Relaxed point defects in YCa5Pt2 (P-1)

Each is one defect in a periodic cell, named by the atoms that it adds and removes. Nearby atoms may have rearranged, and its site needn't be the most stable one. Unless it was free, the lattice is the bulk crystal's, which may come from another functional.

One interstitial H atom (Ca10HPt4Y2), relaxed in r2SCAN with the lattice free:
17
Lattice="0.0736 0.1047 6.582 7.5972 -0.0415 0.0844 -0.052 9.5616 0.1498" pbc="T T T"
H 7.543 4.715 0.195
Pt 2.819 2.262 0.486
Ca 5.108 0.54 1.185
Ca 5.101 4.062 1.228
Ca 7.205 7.095 1.152
Y 1.241 0.588 2.224
Ca 1.176 4.078 2.212
Ca 3.489 7.119 2.546
Pt 6.683 2.074 3.212
Pt 0.879 7.502 3.676
Ca 4.073 2.457 4.342
Ca 6.386 5.498 4.675
Y 6.321 8.988 4.664
Ca 0.357 2.481 5.736
Ca 2.461 5.514 5.66
Ca 2.454 9.036 5.703
Pt 4.743 7.314 6.402
